Relaxed structures from a DFT study of a free-standing (110) film of 6 cation layers cut from tetragonal (P42/nmc) Hf0.5Zr0.5O2; indexed on a 3.6 × 3.6 × 5.2 Å cell, Hf and Zr in alternate planes, 2×1 cell, bare

They can include metastable forms, forms that only their symmetry keeps from distorting, and reference structures, such as a clean host or a free molecule. Many lattices were held, and may come from another functional. Learned potentials proposed many of the starting structures, and made any amorphous part.

A film (12 Hf, 48 O and 12 Zr atoms), relaxed in r2SCAN+rVV10:
72
Lattice="10.1249 0 0 0 5.1806 0 0 0 29.1" pbc="T T F"
O 9.409 3.415 6.997
O 6.561 3.254 7.095
O 1.37 1.104 7.155
O 3.798 4.099 7.214
Zr 8 4.336 7.925
Zr 2.543 5.168 8.243
Hf 0.188 2.206 8.26
Hf 5.053 3.055 8.336
O 9.009 0.743 8.874
O 3.788 1.481 9.053
O 1.413 3.652 9.066
O 6.382 4.298 9.443
O 6.232 1.73 9.608
O 8.844 3.417 9.609
O 1.254 1.149 9.885
O 3.856 4.012 9.87
Zr 5.061 0.394 10.608
Hf 2.504 2.66 10.712
Zr 9.904 5.155 10.732
Hf 7.264 2.901 10.883
O 0.87 3.547 11.589
O 3.403 1.017 11.665
O 8.585 1.465 11.677
O 5.992 4.171 11.989
O 6.044 1.598 12.178
O 8.571 4.083 12.161
O 3.362 3.553 12.432
O 0.813 0.917 12.47
Hf 9.876 2.616 13.109
Zr 2.459 0.041 13.346
Zr 7.322 0.279 13.272
Hf 5.002 2.954 13.541
O 3.81 1.388 14.341
O 1.159 3.671 14.286
O 8.872 1.084 14.381
O 6.169 4.347 14.518
O 8.75 3.603 14.618
O 6.341 1.759 14.666
O 3.712 4.034 14.935
O 1.42 1.047 14.998
Zr 10.036 4.939 15.593
Hf 2.535 2.529 15.816
Zr 5.031 0.296 15.915
Hf 7.753 2.391 16.057
O 4.253 1.992 16.827
O 6.817 0.662 16.855
O 1.407 3.945 16.923
O 9.249 1.303 17.032
O 9.005 3.913 17.08
O 6.608 3.336 17.426
O 1.769 1.479 17.552
O 4.155 4.551 17.625
Hf 0.197 2.683 18.111
Zr 7.646 4.96 18.541
Hf 5.001 2.883 18.608
Zr 2.495 5.176 18.726
O 6.292 1.346 19.355
O 3.795 1.438 19.496
O 8.965 3.407 19.467
O 1.359 3.616 19.518
O 8.773 0.779 20.028
O 6.411 3.929 19.979
O 3.832 3.931 20.182
O 1.342 0.939 20.303
Hf 7.655 2.348 20.828
Zr 5.106 0.405 20.921
Zr 10.107 4.464 20.997
Hf 2.548 2.436 21.056
O 6.568 1.175 21.964
O 8.675 3.55 22
O 3.763 1.287 22.072
O 1.386 3.609 22.103

A film (12 Hf, 48 O and 12 Zr atoms), relaxed in r2SCAN+rVV10:
72
Lattice="10.1249 0 0 0 5.1806 0 0 0 29.3" pbc="T T F"
O 4.83 1.5 6.988
O 9.893 1.5 6.988
O 2.037 4.129 7.307
O 7.099 4.129 7.307
Zr 3.603 0.201 7.877
Zr 8.665 0.201 7.877
Hf 0.894 2.73 8.162
Hf 5.956 2.73 8.162
O 2.391 1.505 8.679
O 7.453 1.505 8.679
O 4.395 3.847 9.056
O 9.458 3.847 9.056
O 4.778 1.219 9.572
O 9.841 1.219 9.572
O 1.672 3.521 10.059
O 6.734 3.521 10.059
Hf 3.317 2.362 10.489
Hf 8.379 2.362 10.489
Zr 0.488 4.945 10.855
Zr 5.551 4.945 10.855
O 2.101 0.963 11.28
O 7.163 0.963 11.28
O 3.978 3.852 11.813
O 9.041 3.852 11.813
O 4.438 1.346 12.17
O 9.5 1.346 12.17
O 1.244 4.229 12.747
O 6.306 4.229 12.747
Zr 2.897 0.227 13.131
Zr 7.96 0.227 13.131
Hf 0.045 2.805 13.53
Hf 5.107 2.806 13.53
O 1.694 1.654 13.914
O 6.757 1.654 13.914
O 3.568 3.906 14.492
O 8.63 3.906 14.492
O 4.036 1.283 14.808
O 9.098 1.283 14.808
O 0.847 3.534 15.387
O 5.909 3.535 15.387
Hf 2.496 2.383 15.771
Hf 7.559 2.383 15.771
Zr 4.706 4.961 16.169
Zr 9.769 4.961 16.169
O 1.298 0.959 16.553
O 6.36 0.959 16.553
O 3.166 3.842 17.13
O 8.229 3.842 17.13
O 3.625 1.337 17.487
O 8.688 1.337 17.487
O 0.44 4.225 18.02
O 5.503 4.225 18.02
Zr 2.053 0.243 18.445
Zr 7.115 0.243 18.445
Hf 4.287 2.827 18.812
Hf 9.349 2.827 18.812
O 0.869 1.668 19.242
O 5.932 1.668 19.242
O 2.826 3.97 19.728
O 7.888 3.97 19.728
O 3.208 1.344 20.245
O 8.271 1.344 20.245
O 0.151 3.685 20.621
O 5.213 3.685 20.621
Hf 1.648 2.46 21.138
Hf 6.71 2.46 21.138
Zr 4.001 4.989 21.423
Zr 9.064 4.989 21.423
O 0.505 1.061 21.993
O 5.567 1.061 21.993
O 2.774 3.69 22.312
O 7.836 3.69 22.312

A film (12 Hf, 48 O and 12 Zr atoms), relaxed in r2SCAN+rVV10:
72
Lattice="10.1249 0 0 0 5.1806 0 0 0 29.1" pbc="T T F"
O 0.901 3.55 7.015
O 5.964 3.55 7.015
O 3.595 0.967 7.211
O 8.657 0.967 7.211
Zr 2.135 4.842 7.915
Zr 7.198 4.842 7.915
Hf 4.788 2.289 8.118
Hf 9.85 2.289 8.118
O 3.416 3.599 8.801
O 8.478 3.599 8.801
O 1.196 1.145 9.012
O 6.258 1.145 9.012
O 0.994 3.773 9.579
O 6.056 3.773 9.579
O 3.813 1.257 9.9
O 8.876 1.257 9.9
Hf 2.433 2.655 10.529
Hf 7.496 2.655 10.529
Zr 0.064 0.023 10.8
Zr 5.126 0.023 10.8
O 3.982 3.575 11.486
O 9.044 3.575 11.486
O 1.437 1.315 11.767
O 6.5 1.315 11.767
O 1.408 3.881 12.081
O 6.471 3.881 12.081
O 4.13 0.849 12.603
O 9.193 0.849 12.603
Hf 0.066 2.655 13.112
Hf 5.128 2.655 13.112
Zr 2.469 5.144 13.407
Zr 7.532 5.144 13.407
O 3.392 3.246 14.008
O 8.455 3.246 14.008
O 1.15 1.398 14.45
O 6.212 1.398 14.45
O 0.923 3.973 14.596
O 5.986 3.973 14.596
O 3.326 0.431 15.236
O 8.388 0.431 15.236
Hf 2.477 2.55 15.697
Hf 7.539 2.55 15.697
Zr 0.142 0.151 16
Zr 5.205 0.151 16
O 4.333 2.303 16.481
O 9.396 2.303 16.481
O 1.695 3.929 17.039
O 6.757 3.929 17.039
O 1.459 1.345 17.278
O 6.521 1.345 17.278
O 4.313 4.633 17.737
O 9.375 4.633 17.737
Hf 0.172 2.765 18.28
Hf 5.234 2.765 18.28
Zr 2.57 0.087 18.594
Zr 7.632 0.087 18.594
O 3.605 1.894 19.111
O 8.668 1.894 19.111
O 1.244 4.002 19.546
O 6.306 4.002 19.546
O 1.261 1.389 20.049
O 6.323 1.389 20.049
O 3.69 4.324 20.305
O 8.752 4.324 20.305
Hf 2.597 2.736 20.944
Hf 7.66 2.736 20.944
Zr 0.168 0.057 21.173
Zr 5.231 0.057 21.173
O 3.903 1.524 21.837
O 8.966 1.524 21.837
O 1.358 3.928 22.085
O 6.42 3.928 22.085

A film (12 Hf, 48 O and 12 Zr atoms), relaxed in r2SCAN+rVV10 with its symmetry held:
72
Lattice="10.1249 0 0 0 5.1806 0 0 0 28.7" pbc="T T F"
O 1.256 1.329 6.985
O 6.319 1.329 6.985
O 3.806 3.851 6.985
O 8.869 3.851 6.985
Zr 2.531 0 7.842
Zr 7.594 0 7.842
Hf 0 2.59 8.007
Hf 5.062 2.59 8.007
O 3.796 1.2 8.882
O 8.858 1.2 8.882
O 1.267 3.98 8.882
O 6.329 3.98 8.882
O 1.199 1.435 9.527
O 6.261 1.435 9.527
O 3.864 3.745 9.527
O 8.926 3.745 9.527
Zr 0 0 10.53
Zr 5.062 0 10.53
Hf 2.531 2.59 10.504
Hf 7.594 2.59 10.504
O 3.828 1.508 11.632
O 8.891 1.508 11.632
O 1.234 3.672 11.632
O 6.297 3.672 11.632
O 1.219 1.04 11.967
O 6.281 1.04 11.967
O 3.844 4.14 11.967
O 8.906 4.14 11.967
Hf 0 2.59 13.025
Hf 5.062 2.59 13.025
Zr 2.531 0 13.127
Zr 7.594 0 13.127
O 3.797 1.068 14.35
O 8.859 1.068 14.35
O 1.266 1.622 14.35
O 6.328 1.622 14.35
O 3.797 3.559 14.35
O 8.859 3.559 14.35
O 1.266 4.112 14.35
O 6.328 4.112 14.35
Zr 0 0 15.573
Zr 5.062 0 15.573
Hf 2.531 2.59 15.675
Hf 7.594 2.59 15.675
O 1.313 1.04 16.733
O 6.375 1.04 16.733
O 3.75 4.14 16.733
O 8.812 4.14 16.733
O 3.765 1.508 17.068
O 8.828 1.508 17.068
O 1.297 3.672 17.068
O 6.359 3.672 17.068
Zr 2.531 0 18.17
Zr 7.594 0 18.17
Hf 0 2.59 18.196
Hf 5.062 2.59 18.196
O 1.333 1.435 19.173
O 6.395 1.435 19.173
O 3.73 3.745 19.173
O 8.792 3.745 19.173
O 3.798 1.2 19.818
O 8.86 1.2 19.818
O 1.265 3.98 19.818
O 6.327 3.98 19.818
Hf 2.531 2.59 20.693
Hf 7.594 2.59 20.693
Zr 0 0 20.858
Zr 5.062 0 20.858
O 1.275 1.329 21.715
O 6.338 1.329 21.715
O 3.787 3.851 21.715
O 8.85 3.851 21.715

A film (12 Hf, 48 O and 12 Zr atoms), relaxed in r2SCAN+rVV10:
72
Lattice="10.1249 0 0 0 5.1806 0 0 0 29.1" pbc="T T F"
O 3.487 4.269 7.016
O 8.549 4.269 7.016
O 1.046 1.735 7.172
O 6.108 1.735 7.172
Zr 2.277 0.418 8.029
Zr 7.34 0.418 8.029
Hf 4.703 3.021 7.97
Hf 9.765 3.021 7.97
O 0.942 4.29 8.757
O 6.004 4.29 8.757
O 3.736 1.524 9.018
O 8.799 1.524 9.018
O 3.624 4.025 9.597
O 8.687 4.025 9.597
O 1.277 1.505 9.859
O 6.34 1.505 9.859
Zr 5.033 0.036 10.522
Zr 10.095 0.036 10.522
Hf 2.649 2.632 10.804
Hf 7.712 2.632 10.804
O 1.545 4.291 11.424
O 6.608 4.291 11.424
O 3.992 1.355 11.793
O 9.054 1.355 11.793
O 3.997 3.936 12.097
O 9.06 3.936 12.097
O 1.604 1.826 12.565
O 6.667 1.826 12.565
Zr 2.633 5.168 13.105
Zr 7.695 5.168 13.105
Hf 5 2.66 13.418
Hf 10.062 2.66 13.418
O 0.872 4.565 13.967
O 5.935 4.565 13.967
O 3.73 1.239 14.477
O 8.792 1.239 14.477
O 3.472 3.808 14.611
O 8.534 3.808 14.611
O 0.865 2.229 15.193
O 5.927 2.228 15.193
Zr 0.018 0.058 15.695
Zr 5.081 0.058 15.695
Hf 2.709 2.447 16.016
Hf 7.771 2.447 16.016
O 1.857 0.429 16.505
O 6.919 0.429 16.505
O 4.252 3.875 17.058
O 9.315 3.875 17.058
O 4.064 1.289 17.3
O 9.126 1.289 17.3
O 1.733 3.273 17.631
O 6.796 3.273 17.631
Zr 2.783 5.008 18.305
Zr 7.846 5.008 18.305
Hf 0.088 2.522 18.561
Hf 5.15 2.522 18.561
O 1.411 1.052 19.171
O 6.474 1.052 19.172
O 3.68 3.558 19.54
O 8.743 3.558 19.54
O 3.874 0.935 20.068
O 8.936 0.935 20.068
O 1.06 3.433 20.283
O 6.123 3.433 20.283
Hf 2.428 2.109 20.96
Hf 7.491 2.109 20.96
Zr 4.83 4.657 21.183
Zr 9.892 4.657 21.183
O 1.221 0.791 21.87
O 6.284 0.791 21.87
O 3.601 3.352 22.084
O 8.664 3.352 22.084
